Relaxed crystal structures

S (P3221), relaxed in r2SCAN+rVV10:
{"group": "P3_221", "cell": {"a": 7.526, "c": 4.368}, "sites": [["S", "3a", 0.1132, 0, "2/3"], ["S", "6c", 0.234, 0.6888, 0.0953]]}

Y2ZnS4 (Pnma), relaxed in r2SCAN+rVV10:
{"group": "Pnma", "cell": {"a": 13.453, "b": 7.864, "c": 6.289}, "sites": [["Y", "4a", 0, 0, 0], ["Y", "4c", 0.2335, 0.25, 0.4935], ["Zn", "4c", 0.4078, 0.25, 0.9108], ["S", "4c", 0.069, 0.25, 0.7415], ["S", "4c", 0.4099, 0.25, 0.2724], ["S", "8d", 0.1684, 0.5152, 0.2453]]}

Al2GeS (I-42d), relaxed in rev-vdW-DF2:
{"group": "I-42d", "cell": {"a": 5.587, "c": 11.358}, "sites": [["Al", "8d", 0.2494, 0.25, 0.125], ["Ge", "4a", 0, 0, 0], ["S", "4b", 0, 0, 0.5]]}
